Relaxed point defects in GaInTeO6 (P321)

Each is one defect in a periodic cell, named by the atoms that it adds and removes. Nearby atoms may have rearranged, and its site needn't be the most stable one. Unless it was free, the lattice is the bulk crystal's, which may come from another functional.

One interstitial Ga atom (Ga10In9O54Te9, charge +1), loosely relaxed in r2SCAN:
82
Lattice="8.6927 0 -4.6289 -4.3463 7.5281 -4.6289 4.3463 7.5281 4.6289" pbc="T T T"
Te 1.657 7.517 -6.962
Te 5.688 5.2 -6.929
Te 5.666 9.825 -6.935
O 4.39 4.187 -5.918
O 7.129 4.405 -5.889
O 0.258 6.695 -5.85
O 1.382 9.115 -5.943
O 7.189 9.279 -5.891
O 5.582 11.615 -5.852
O 2.926 6.692 -5.772
O 5.738 6.718 -5.756
O 4.337 9.166 -5.719
In 7.073 2.687 -4.655
In 7.468 7.554 -4.654
In 2.799 4.793 -4.592
Ga 4.34 7.497 -4.638
In -1.234 7.555 -4.594
In 2.626 10.073 -4.604
In 7.307 12.296 -4.609
Ga 4.321 12.535 -4.619
O 7.283 0.79 -3.513
O 4.343 5.897 -3.491
O -2.962 8.34 -3.491
O 2.942 8.279 -3.487
O 5.721 8.329 -3.509
O 8.712 13.465 -3.491
O 2.787 3.067 -3.371
O 8.734 3.285 -3.375
O 7.159 5.819 -3.372
O 0.266 8.409 -3.372
O 7.11 10.62 -3.388
O 4.311 10.952 -3.373
O 1.272 11.089 -3.389
O 5.695 13.306 -3.373
O 5.669 3.542 -3.316
O -1.497 5.811 -3.337
O 1.414 5.89 -3.337
O 8.908 8.347 -3.317
Ga 8.683 5.009 -2.631
Te 1.316 2.327 -2.3
Ga 4.328 2.497 -2.341
Ga -0.019 5.008 -2.297
Te 5.662 5.208 -2.304
Te 1.641 7.501 -2.298
Te 10.357 7.523 -2.306
Te 5.667 9.837 -2.333
Ga -0.01 10.028 -2.341
Ga 8.675 10.035 -2.343
Te 1.324 12.73 -2.331
Ga 4.332 12.54 -1.95
O 2.842 1.708 -1.288
O 1.28 3.972 -1.262
O 4.423 4.162 -1.263
O 0.235 6.649 -1.261
O 1.414 9.134 -1.288
O 10.068 9.118 -1.264
O 7.187 9.276 -1.315
O 0.078 11.696 -1.311
O 7.247 4.382 -1.213
O 8.852 6.555 -1.218
O 5.654 11.461 -1.224
O 2.738 11.928 -1.225
O -0.022 1.61 -1.129
O 2.935 6.703 -1.125
O 5.761 6.691 -1.085
O 11.594 6.696 -1.087
O 4.319 9.15 -1.15
O 1.406 14.24 -1.146
In 2.795 4.783 -0.026
Ga 4.31 7.524 -0.012
In 7.398 7.714 0.021
In 2.734 10.208 0.036
O 4.339 5.909 1.119
O 2.921 8.322 1.136
O 5.683 8.343 1.139
O 1.446 5.922 1.247
O 8.951 8.378 1.239
O 2.756 3.141 1.317
O 7.313 5.816 1.261
O 4.377 10.854 1.291
O 1.245 11.083 1.255
Ga 4.349 7.536 4.612

One interstitial Ga atom (Ga10In9O54Te9, charge +2, atomic moments summing to 0.9 μB), loosely relaxed in r2SCAN:
82
Lattice="8.6927 0 -4.6289 -4.3463 7.5281 -4.6289 4.3463 7.5281 4.6289" pbc="T T T"
Te 1.649 7.508 -6.973
Te 5.687 5.198 -6.928
Te 5.66 9.83 -6.926
O 1.383 9.109 -5.952
O 4.387 4.191 -5.92
O 7.126 4.406 -5.887
O 0.259 6.695 -5.854
O 7.182 9.276 -5.895
O 2.918 6.696 -5.79
O 5.731 6.714 -5.754
O 5.581 11.614 -5.838
O 4.334 9.162 -5.727
In 7.078 2.685 -4.654
In 7.464 7.554 -4.654
In 2.8 4.795 -4.59
Ga 4.337 7.497 -4.64
In -1.237 7.555 -4.591
In 2.629 10.075 -4.61
In 7.308 12.296 -4.613
Ga 4.327 12.534 -4.616
O 7.274 0.777 -3.513
O 4.35 5.898 -3.485
O -2.968 8.346 -3.487
O 2.934 8.277 -3.495
O 5.715 8.341 -3.508
O 8.717 13.46 -3.498
O 2.788 3.069 -3.37
O 8.734 3.287 -3.366
O 7.159 5.819 -3.365
O 0.263 8.406 -3.37
O 7.111 10.62 -3.385
O 4.316 10.959 -3.375
O 1.276 11.088 -3.386
O 5.695 13.312 -3.376
O 5.676 3.548 -3.308
O -1.5 5.812 -3.332
O 1.417 5.891 -3.332
O 8.91 8.338 -3.307
Ga 8.679 5.009 -2.621
Te 1.316 2.329 -2.299
Ga 4.326 2.501 -2.339
Ga -0.019 5.007 -2.292
Te 5.669 5.211 -2.295
Te 1.639 7.501 -2.298
Te 10.355 7.514 -2.297
Te 5.662 9.848 -2.343
Ga -0.012 10.023 -2.34
Ga 8.68 10.035 -2.341
Te 1.336 12.728 -2.343
Ga 4.332 12.539 -1.943
O 2.84 1.704 -1.29
O 1.283 3.97 -1.259
O 4.426 4.17 -1.266
O 0.235 6.651 -1.258
O 1.418 9.134 -1.29
O 10.075 9.113 -1.268
O 7.182 9.278 -1.323
O 0.084 11.699 -1.321
O 7.25 4.387 -1.206
O 8.853 6.554 -1.206
O 4.325 9.155 -1.163
O 5.654 11.46 -1.226
O 2.737 11.931 -1.227
O 1.408 14.233 -1.162
O -0.017 1.607 -1.127
O 2.934 6.708 -1.124
O 5.755 6.696 -1.096
O 11.6 6.697 -1.099
In 2.795 4.787 -0.025
Ga 4.309 7.526 -0.013
In 7.398 7.712 0.017
In 2.735 10.205 0.038
O 4.351 5.908 1.121
O 2.916 8.314 1.142
O 5.686 8.349 1.132
O 8.948 8.377 1.244
O 2.748 3.143 1.324
O 7.317 5.807 1.255
O 1.444 5.92 1.259
O 4.377 10.851 1.296
O 1.248 11.082 1.257
Ga 4.35 7.534 4.609

One interstitial Te atom (Ga9In9O54Te10, charge +6), loosely relaxed in r2SCAN:
82
Lattice="8.6927 0 -4.6289 -4.3463 7.5281 -4.6289 4.3463 7.5281 4.6289" pbc="T T T"
Te 5.853 4.944 -6.926
Te 1.357 7.514 -6.925
Te 4.344 7.525 -6.916
Te 5.831 10.127 -6.926
O 4.474 4.164 -5.896
O 5.682 6.645 -5.872
O 2.914 6.811 -5.871
O 1.37 9.098 -5.896
O 4.445 9.124 -5.873
O 7.195 9.319 -5.896
O 7.25 4.353 -5.835
O 0.146 6.599 -5.834
O 5.643 11.631 -5.834
In 7.21 2.592 -4.629
In 2.858 4.887 -4.6
In -1.359 7.514 -4.628
In 7.377 7.558 -4.599
In 2.805 10.136 -4.601
In 7.188 12.475 -4.629
O 4.465 5.826 -3.464
O 2.814 8.274 -3.464
O 5.758 8.48 -3.466
O 7.26 0.686 -3.354
O 2.848 3.135 -3.408
O 5.702 3.42 -3.362
O -3.036 8.424 -3.352
O 0.112 8.406 -3.36
O 8.899 8.425 -3.408
O 7.224 10.755 -3.361
O 1.293 11.021 -3.408
O 8.814 13.471 -3.354
O 8.794 3.362 -3.337
O -1.484 5.758 -3.336
O 7.175 5.789 -3.347
O 1.427 5.945 -3.347
O 4.436 10.845 -3.347
O 5.729 13.461 -3.337
Ga 4.347 7.527 -2.726
Te 1.422 2.487 -2.34
Ga 4.325 2.514 -2.304
Ga 0.042 5.035 -2.323
Te 5.771 5.009 -2.313
Ga 8.658 5.046 -2.325
Te 10.172 7.513 -2.341
Te 1.454 7.551 -2.312
Te 5.814 10.019 -2.312
Ga 8.698 10.015 -2.305
Ga 0.016 10.053 -2.304
Ga 4.341 12.501 -2.324
Te 1.444 12.58 -2.34
O 2.836 1.716 -1.302
O 1.347 4.063 -1.28
O 4.425 4.165 -1.264
O 5.643 6.701 -1.258
O 8.847 6.662 -1.279
O 2.984 6.817 -1.258
O 1.396 9.141 -1.264
O 4.414 9.062 -1.257
O 10.134 9.124 -1.303
O 7.219 9.275 -1.264
O 0.07 11.742 -1.302
O 2.846 11.858 -1.279
O 0.129 1.684 -1.163
O 7.189 4.346 -1.232
O 0.172 6.657 -1.23
O 11.516 6.796 -1.165
O 5.68 11.578 -1.231
O 1.397 14.102 -1.164
In 2.808 4.895 -0.027
Ga 4.347 7.526 -0.007
In 7.394 7.51 -0.027
In 2.837 10.175 -0.027
O 2.867 3.177 1.214
O 4.393 5.994 1.237
O 2.996 8.252 1.238
O 5.65 8.333 1.237
O 8.855 8.419 1.215
O 1.319 10.985 1.213
O 7.213 5.776 1.251
O 1.398 5.92 1.251
O 4.429 10.884 1.253
Ga 4.347 7.527 2.724

One interstitial Te atom (Ga9In9O54Te10, charge +4), loosely relaxed in r2SCAN:
82
Lattice="8.6927 0 -4.6289 -4.3463 7.5281 -4.6289 4.3463 7.5281 4.6289" pbc="T T T"
Te 5.894 4.964 -7.014
Te 1.354 7.467 -7.013
Te 5.795 10.151 -7.014
Te 4.347 7.526 -6.376
O 7.282 4.235 -5.979
O 0.028 6.629 -5.977
O 5.73 11.716 -5.978
O 4.498 4.201 -5.948
O 6.051 6.498 -5.868
O 2.602 6.568 -5.866
O 1.388 9.06 -5.948
O 7.153 9.322 -5.948
O 4.391 9.515 -5.867
In 7.185 2.666 -4.61
In 2.829 4.797 -4.597
In -1.282 7.498 -4.609
In 7.47 7.578 -4.597
In 2.741 10.205 -4.598
In 7.136 12.416 -4.608
O -1.402 5.68 -3.452
O 4.451 5.847 -3.483
O 2.839 8.277 -3.481
O 5.748 8.457 -3.483
O 2.831 3.089 -3.384
O 5.686 3.45 -3.378
O 8.819 3.471 -3.449
O 7.191 5.806 -3.361
O 1.434 5.924 -3.361
O 0.146 8.405 -3.376
O 8.947 8.433 -3.383
O 7.207 10.725 -3.377
O 4.414 10.849 -3.361
O 1.26 11.058 -3.386
O 5.622 13.428 -3.45
O 7.331 0.647 -3.34
O -3.107 8.382 -3.341
O 8.813 13.552 -3.345
Ga 4.346 7.527 -2.644
Te 1.379 2.326 -2.352
Ga 0.088 4.961 -2.356
Ga 8.698 5.122 -2.356
Te 10.335 7.558 -2.352
Ga 4.253 12.497 -2.356
Te 1.325 12.696 -2.353
Ga 4.32 2.492 -2.317
Te 5.772 5.04 -2.33
Te 1.479 7.536 -2.328
Te 5.788 10.005 -2.329
Ga 8.721 10.023 -2.316
Ga -0.002 10.069 -2.317
O 2.837 1.668 -1.301
O 1.36 3.967 -1.326
O 4.443 4.146 -1.292
O 7.2 4.398 -1.261
O 0.211 6.619 -1.26
O 5.633 6.706 -1.267
O 8.924 6.72 -1.325
O 2.993 6.825 -1.266
O 1.367 9.134 -1.291
O 4.416 9.051 -1.265
O 10.175 9.149 -1.3
O 7.227 9.302 -1.291
O 5.628 11.562 -1.26
O 0.026 11.765 -1.303
O 2.756 11.893 -1.327
O 0.053 1.633 -1.134
O 11.598 6.754 -1.135
O 1.391 14.193 -1.137
In 2.796 4.869 -0.086
In 7.425 7.514 -0.086
In 2.818 10.199 -0.086
Ga 4.346 7.528 0.176
O 2.871 3.14 1.143
O 4.327 5.895 1.118
O 5.77 8.326 1.118
O 2.942 8.361 1.119
O 8.884 8.442 1.147
O 1.284 10.999 1.145
O 7.126 5.795 1.213
O 1.456 5.987 1.213
O 4.457 10.799 1.213
Ga 4.348 7.526 4.397

One interstitial Te atom (Ga9In9O54Te10, charge +5, atomic moments summing to 0.9 μB), loosely relaxed in r2SCAN:
82
Lattice="8.6927 0 -4.6289 -4.3463 7.5281 -4.6289 4.3463 7.5281 4.6289" pbc="T T T"
Te 5.876 4.949 -7.003
Te 1.348 7.49 -7.002
Te 5.818 10.145 -7.004
Te 4.346 7.524 -6.63
O 4.478 4.199 -5.957
O 1.398 9.077 -5.959
O 7.164 9.306 -5.958
O 7.263 4.324 -5.917
O 0.114 6.602 -5.916
O 5.663 11.656 -5.918
O 5.86 6.556 -5.837
O 2.747 6.701 -5.838
O 4.436 9.323 -5.838
In 7.165 2.685 -4.629
In 2.844 4.827 -4.584
In -1.256 7.506 -4.628
In 7.436 7.576 -4.584
In 2.76 10.177 -4.585
In 7.13 12.39 -4.628
O 4.445 5.84 -3.456
O 2.837 8.285 -3.457
O 5.757 8.456 -3.457
O 7.326 0.655 -3.397
O 2.826 3.109 -3.387
O 5.673 3.448 -3.38
O 8.793 3.414 -3.399
O -1.438 5.732 -3.398
O 7.182 5.792 -3.36
O 1.426 5.938 -3.36
O -3.096 8.382 -3.395
O 0.151 8.417 -3.379
O 8.932 8.419 -3.386
O 7.215 10.716 -3.379
O 4.429 10.849 -3.36
O 1.282 11.052 -3.388
O 5.683 13.434 -3.4
O 8.808 13.543 -3.398
Ga 4.346 7.527 -2.643
Te 1.379 2.352 -2.367
Ga 8.685 5.107 -2.35
Te 10.312 7.545 -2.367
Te 1.348 12.684 -2.368
Ga 4.307 2.501 -2.32
Ga 0.082 4.981 -2.349
Te 5.769 5.03 -2.314
Te 1.473 7.544 -2.314
Te 5.798 10.008 -2.314
Ga 8.718 10.007 -2.32
Ga 0.014 10.075 -2.321
Ga 4.273 12.493 -2.35
O 2.827 1.678 -1.302
O 1.342 3.976 -1.314
O 4.443 4.135 -1.279
O 7.201 4.366 -1.256
O 0.183 6.636 -1.255
O 5.634 6.697 -1.256
O 8.925 6.701 -1.314
O 2.984 6.827 -1.256
O 1.361 9.141 -1.279
O 4.422 9.057 -1.255
O 10.171 9.135 -1.302
O 7.236 9.306 -1.279
O 5.655 11.579 -1.255
O 0.041 11.768 -1.303
O 2.773 11.906 -1.313
O 0.031 1.667 -1.161
O 11.58 6.718 -1.163
O 1.431 14.196 -1.163
In 2.799 4.879 -0.096
In 7.414 7.51 -0.096
In 2.827 10.192 -0.096
Ga 4.346 7.527 0.178
O 4.345 5.893 1.119
O 2.932 8.346 1.12
O 5.762 8.343 1.12
O 2.872 3.163 1.159
O 7.162 5.804 1.227
O 1.446 5.95 1.226
O 8.864 8.43 1.162
O 4.429 10.826 1.228
O 1.305 10.987 1.161
Ga 4.347 7.526 4.226

One interstitial In atom (Ga9In10O54Te9, charge +3), loosely relaxed in r2SCAN:
82
Lattice="8.6927 0 -4.6289 -4.3463 7.5281 -4.6289 4.3463 7.5281 4.6289" pbc="T T T"
Te 1.66 7.51 -6.953
Te 5.693 5.204 -6.93
Te 5.676 9.837 -6.941
O 1.375 9.118 -5.966
O 4.38 4.204 -5.938
O 7.123 4.402 -5.896
O 7.191 9.271 -5.916
O 5.663 11.598 -5.937
O 0.272 6.718 -5.813
O 2.926 6.724 -5.772
O 5.736 6.719 -5.76
O 4.361 9.194 -5.716
In 7.065 2.681 -4.659
In 7.467 7.566 -4.658
In 2.824 4.794 -4.579
Ga 4.355 7.505 -4.644
In -1.252 7.578 -4.576
In 2.601 10.036 -4.597
In 7.353 12.29 -4.603
In 4.325 12.535 -4.594
O 7.271 0.784 -3.49
O 4.355 5.907 -3.482
O -2.98 8.342 -3.482
O 2.949 8.262 -3.487
O 5.722 8.334 -3.49
O 8.717 13.474 -3.485
O 2.775 3.044 -3.387
O 8.751 3.274 -3.398
O 5.631 3.549 -3.356
O 7.141 5.807 -3.398
O 0.291 8.409 -3.385
O 8.934 8.375 -3.354
O 7.079 10.625 -3.386
O 1.297 11.113 -3.384
O -1.499 5.822 -3.332
O 1.429 5.882 -3.33
O 4.284 10.872 -3.277
O 5.781 13.325 -3.266
Ga 8.68 5.007 -2.7
Ga 4.314 2.492 -2.357
Ga 0.001 10.017 -2.352
Ga 8.677 10.046 -2.357
Te 1.305 2.327 -2.299
Ga -0.018 5.006 -2.293
Te 5.669 5.192 -2.312
Te 1.646 7.49 -2.3
Te 10.339 7.523 -2.313
Te 5.656 9.834 -2.326
Te 1.328 12.739 -2.324
Ga 4.332 12.544 -1.811
O 2.83 1.692 -1.306
O 1.286 3.967 -1.266
O 4.418 4.165 -1.29
O 7.191 4.32 -1.304
O 8.825 6.634 -1.304
O 0.234 6.656 -1.267
O 1.438 9.131 -1.308
O 10.075 9.118 -1.288
O 7.191 9.281 -1.337
O 0.083 11.687 -1.332
O 5.661 11.436 -1.191
O 2.713 11.931 -1.192
O -0.025 1.605 -1.127
O 2.938 6.702 -1.128
O 5.768 6.653 -1.084
O 11.555 6.703 -1.087
O 4.347 9.13 -1.14
O 1.373 14.225 -1.138
In 2.808 4.777 -0.03
Ga 4.31 7.506 -0.009
Ga 13.019 7.541 -0.013
In 7.377 7.755 0.026
In 2.727 10.184 0.049
O 4.342 5.904 1.144
O 5.67 8.339 1.146
O 1.447 5.94 1.228
O 2.924 8.304 1.15
O 8.957 8.346 1.246
O 1.234 11.1 1.242
O 2.772 3.103 1.277
O 4.365 10.844 1.3
O 7.263 5.878 1.358

One interstitial In atom (Ga9In10O54Te9, charge +1), loosely relaxed in r2SCAN:
82
Lattice="8.6927 0 -4.6289 -4.3463 7.5281 -4.6289 4.3463 7.5281 4.6289" pbc="T T T"
Te 5.693 9.841 -6.952
Te 5.712 5.218 -6.932
Te 1.688 7.524 -6.949
O 1.384 9.135 -5.957
O 5.683 11.606 -5.955
O 4.399 4.21 -5.936
O 7.147 4.415 -5.898
O 7.218 9.279 -5.917
O 0.284 6.72 -5.816
O 2.953 6.728 -5.751
O 5.759 6.734 -5.76
O 4.369 9.201 -5.713
In 7.075 2.693 -4.664
In 7.489 7.578 -4.664
In 2.837 4.803 -4.586
Ga 4.373 7.52 -4.641
In -1.232 7.579 -4.587
In 2.624 10.059 -4.602
In 7.362 12.301 -4.606
In 4.346 12.548 -4.614
O 7.299 0.815 -3.499
O 4.358 5.918 -3.495
O -2.957 8.341 -3.492
O 2.967 8.284 -3.487
O 5.748 8.33 -3.499
O 8.729 13.486 -3.485
O 2.789 3.059 -3.388
O 8.763 3.286 -3.421
O 5.631 3.552 -3.372
O 7.162 5.821 -3.42
O 0.302 8.414 -3.39
O 8.952 8.4 -3.371
O 7.103 10.633 -3.387
O 1.306 11.116 -3.389
O -1.474 5.833 -3.337
O 1.44 5.889 -3.34
O 4.3 10.89 -3.283
O 5.797 13.33 -3.277
Ga 8.697 5.017 -2.722
Ga 4.327 2.501 -2.358
Ga 0.018 10.025 -2.358
Ga 8.696 10.06 -2.361
Te 1.318 2.336 -2.304
Ga 0.002 5.018 -2.303
Te 5.678 5.204 -2.322
Te 1.664 7.5 -2.304
Te 10.364 7.537 -2.324
Te 5.672 9.834 -2.323
Te 1.337 12.754 -2.321
Ga 4.352 12.548 -1.841
O 2.848 1.704 -1.305
O 1.299 3.98 -1.271
O 4.426 4.165 -1.289
O 7.208 4.331 -1.32
O 8.844 6.646 -1.322
O 0.252 6.661 -1.27
O 1.446 9.143 -1.307
O 10.087 9.143 -1.291
O 7.219 9.292 -1.329
O 0.096 11.688 -1.326
O 5.68 11.452 -1.188
O 2.739 11.941 -1.19
O -0.016 1.616 -1.133
O 2.957 6.703 -1.132
O 5.791 6.674 -1.079
O 11.582 6.706 -1.078
O 4.353 9.136 -1.128
O 1.392 14.246 -1.123
Ga -0.003 0.025 -0.013
In 2.822 4.781 -0.034
Ga 4.33 7.511 -0.015
In 7.4 7.753 0.025
In 2.743 10.198 0.04
O 4.342 5.913 1.132
O 2.949 8.325 1.131
O 5.689 8.346 1.142
O 1.462 5.943 1.203
O 8.974 8.364 1.242
O 1.254 11.112 1.237
O 2.798 3.104 1.262
O 4.38 10.861 1.291
O 7.281 5.887 1.35

One interstitial In atom (Ga9In10O54Te9, charge +2, atomic moments summing to 0.9 μB), loosely relaxed in r2SCAN:
82
Lattice="8.6927 0 -4.6289 -4.3463 7.5281 -4.6289 4.3463 7.5281 4.6289" pbc="T T T"
Te 1.683 7.521 -6.954
Te 5.711 5.218 -6.932
Te 5.693 9.845 -6.95
O 1.387 9.13 -5.963
O 4.398 4.213 -5.938
O 7.143 4.414 -5.898
O 7.213 9.281 -5.92
O 5.684 11.607 -5.95
O 0.287 6.721 -5.82
O 2.948 6.731 -5.764
O 5.755 6.733 -5.761
O 4.374 9.204 -5.716
In 7.078 2.691 -4.663
In 7.485 7.579 -4.663
In 2.838 4.804 -4.585
Ga 4.371 7.518 -4.644
In -1.233 7.581 -4.586
In 2.622 10.053 -4.604
In 7.369 12.3 -4.606
In 4.347 12.547 -4.611
O 7.294 0.805 -3.495
O 4.363 5.918 -3.49
O -2.959 8.347 -3.489
O 2.966 8.279 -3.489
O 5.743 8.337 -3.496
O 8.732 13.486 -3.487
O 2.79 3.057 -3.388
O 8.765 3.285 -3.413
O 5.638 3.555 -3.366
O 7.158 5.82 -3.413
O 0.304 8.415 -3.389
O 8.951 8.394 -3.365
O 7.099 10.633 -3.388
O 1.311 11.119 -3.389
O -1.477 5.833 -3.335
O 1.443 5.891 -3.337
O 4.301 10.889 -3.28
O 5.8 13.333 -3.277
Ga 8.695 5.017 -2.718
Ga 4.328 2.5 -2.359
Ga 0.018 10.026 -2.359
Ga 8.695 10.059 -2.36
Te 1.319 2.335 -2.303
Ga 0.002 5.018 -2.298
Te 5.681 5.203 -2.32
Te 1.665 7.501 -2.304
Te 10.36 7.535 -2.321
Te 5.672 9.839 -2.326
Te 1.342 12.752 -2.325
Ga 4.351 12.548 -1.836
O 2.847 1.702 -1.307
O 1.301 3.978 -1.27
O 4.431 4.17 -1.291
O 7.21 4.331 -1.318
O 8.841 6.646 -1.318
O 0.252 6.664 -1.27
O 1.45 9.143 -1.31
O 10.089 9.136 -1.292
O 7.213 9.292 -1.335
O 0.098 11.693 -1.333
O 5.679 11.449 -1.192
O 2.735 11.943 -1.193
O -0.013 1.615 -1.132
O 2.956 6.707 -1.133
O 5.788 6.667 -1.084
O 11.576 6.711 -1.084
O 4.358 9.138 -1.136
O 1.392 14.241 -1.133
Ga -0.002 0.025 -0.015
In 2.824 4.784 -0.034
Ga 4.328 7.512 -0.015
In 7.396 7.758 0.024
In 2.743 10.196 0.042
O 4.351 5.914 1.135
O 2.945 8.319 1.137
O 5.687 8.348 1.141
O 1.463 5.947 1.213
O 8.974 8.359 1.242
O 1.252 11.112 1.238
O 2.794 3.108 1.266
O 4.38 10.859 1.294
O 7.283 5.887 1.351

O in place of one Ga atom (Ga8In9O55Te9, charge +1, atomic moments summing to 1.7 μB), loosely relaxed in r2SCAN:
81
Lattice="8.6927 0 -4.6289 -4.3463 7.5281 -4.6289 4.3463 7.5281 4.6289" pbc="T T T"
Te 5.694 5.193 -6.953
Te 1.664 7.535 -6.973
Te 5.637 9.741 -7.034
O 4.396 4.192 -5.933
O 7.135 4.422 -5.891
O 0.264 6.66 -5.938
O 1.448 9.149 -5.927
O 7.122 9.273 -5.905
O 2.922 6.715 -5.791
O 5.744 6.702 -5.772
O 4.323 9.103 -5.794
O 5.397 11.467 -5.762
In 7.128 2.706 -4.658
In 2.723 4.806 -4.661
In -1.177 7.493 -4.658
Ga 4.339 7.507 -4.678
In 7.472 7.504 -4.602
In 7.165 12.392 -4.601
In 2.733 10.102 -4.516
O 7.291 0.78 -3.524
O 4.288 5.911 -3.549
O -2.913 8.252 -3.541
O 2.936 8.265 -3.491
O 5.71 8.346 -3.515
O 8.716 13.447 -3.505
O 2.832 3.129 -3.359
O 8.771 3.176 -3.426
O 0.243 8.404 -3.358
O 8.951 8.395 -3.372
O 7.122 10.646 -3.409
O 1.254 11.085 -3.383
O 5.756 13.449 -3.383
O 5.736 3.585 -3.301
O -1.482 5.8 -3.34
O 1.407 5.918 -3.336
O 7.157 5.897 -3.272
O 4.363 10.833 -3.334
Te 5.651 5.304 -2.413
Te 10.412 7.538 -2.409
Ga 8.695 10.039 -2.359
Te 1.373 2.351 -2.305
Ga 4.381 2.555 -2.316
Ga -0.001 5.018 -2.271
Te 1.633 7.52 -2.297
Te 5.682 9.855 -2.343
Ga -0.039 10.036 -2.32
Ga 4.327 12.547 -2.335
Te 1.332 12.734 -2.339
O 8.648 4.638 -1.741
O 2.89 1.73 -1.289
O 1.324 3.99 -1.265
O 4.51 4.255 -1.273
O 0.242 6.67 -1.253
O 10.164 9.142 -1.343
O 1.433 9.163 -1.307
O 7.2 9.257 -1.326
O 5.62 11.507 -1.306
O 0.018 11.741 -1.314
O 2.779 11.956 -1.297
O 1.403 14.23 -1.155
O 0.042 1.616 -1.147
O 7.432 4.374 -1.105
O 2.942 6.73 -1.145
O 5.767 6.692 -1.105
O 11.625 6.74 -1.132
O 9.031 6.83 -1.142
O 4.371 9.147 -1.146
In 2.748 4.842 0.041
Ga 4.345 7.542 -0.023
In 2.803 10.277 -0.016
In 7.43 7.615 0.055
O 4.358 5.936 1.125
O 2.986 8.392 1.089
O 5.738 8.377 1.13
O 1.291 11.087 1.245
O 2.742 3.129 1.317
O 7.191 5.822 1.259
O 1.5 5.964 1.307
O 8.971 8.44 1.254
O 4.429 10.874 1.297
Ga 4.357 7.52 4.585

O in place of one Ga atom (Ga8In9O55Te9, charge -1), loosely relaxed in r2SCAN:
81
Lattice="8.6927 0 -4.6289 -4.3463 7.5281 -4.6289 4.3463 7.5281 4.6289" pbc="T T T"
Te 5.702 5.173 -6.905
Te 1.549 7.439 -6.852
Te 5.722 9.871 -6.923
O 1.488 9.134 -5.975
O 7.201 4.469 -5.888
O 7.248 9.282 -5.882
O 4.483 4.116 -5.799
O 0.166 6.626 -5.833
O 5.699 11.528 -5.848
O 2.907 6.725 -5.724
O 5.75 6.692 -5.713
O 4.356 9.172 -5.742
In 7.292 2.744 -4.708
In 7.473 7.527 -4.664
In 2.809 4.803 -4.631
Ga 4.357 7.542 -4.64
In -1.488 7.563 -4.613
In 2.798 10.256 -4.626
In 7.253 12.305 -4.538
O 7.124 0.753 -3.645
O 4.392 5.901 -3.504
O 2.942 8.335 -3.518
O 5.749 8.337 -3.499
O 2.848 3.098 -3.41
O 5.745 3.52 -3.371
O 1.469 5.932 -3.358
O -3.016 8.409 -3.404
O 0.224 8.376 -3.39
O 8.933 8.424 -3.385
O 1.291 11.091 -3.396
O 8.775 3.378 -3.295
O -1.508 5.827 -3.327
O 7.257 5.834 -3.323
O 7.164 10.593 -3.335
O 4.424 10.827 -3.329
O 8.665 13.288 -3.303
O 5.766 13.398 -3.302
Te 1.362 2.37 -2.37
Ga 4.379 2.503 -2.374
Te 10.31 7.602 -2.36
Ga 0.011 10.04 -2.367
Ga 0.019 5.052 -2.349
Te 5.735 5.182 -2.344
Te 1.652 7.544 -2.342
Te 5.706 9.83 -2.307
Ga 8.698 10.055 -2.284
Ga 4.324 12.492 -2.277
Te 1.35 12.741 -2.321
Ga 8.737 5.028 -2.242
O 2.87 1.743 -1.327
O 0.003 1.756 -1.325
O 1.353 4.045 -1.328
O 4.439 4.182 -1.336
O 7.17 4.433 -1.254
O 0.28 6.673 -1.267
O 8.957 6.703 -1.276
O 1.457 9.161 -1.325
O 7.212 9.199 -1.292
O 10.149 9.153 -1.274
O 5.678 11.488 -1.282
O 0.06 11.721 -1.316
O 2.792 11.897 -1.287
O 2.941 6.747 -1.152
O 1.362 14.212 -1.229
O 5.749 6.685 -1.15
O 4.362 9.133 -1.146
O 11.534 6.782 -0.939
In 2.814 4.814 -0.032
Ga 4.359 7.515 -0.02
In 7.462 7.492 0.013
O 12.279 7.555 0.038
In 2.803 10.252 0.007
O 4.348 5.911 1.106
O 2.93 8.324 1.096
O 5.755 8.379 1.062
O 7.235 5.75 1.244
O 4.483 10.959 1.17
O 2.814 3.142 1.264
O 8.919 8.34 1.301
O 1.351 11.022 1.322
O 1.517 5.924 1.364
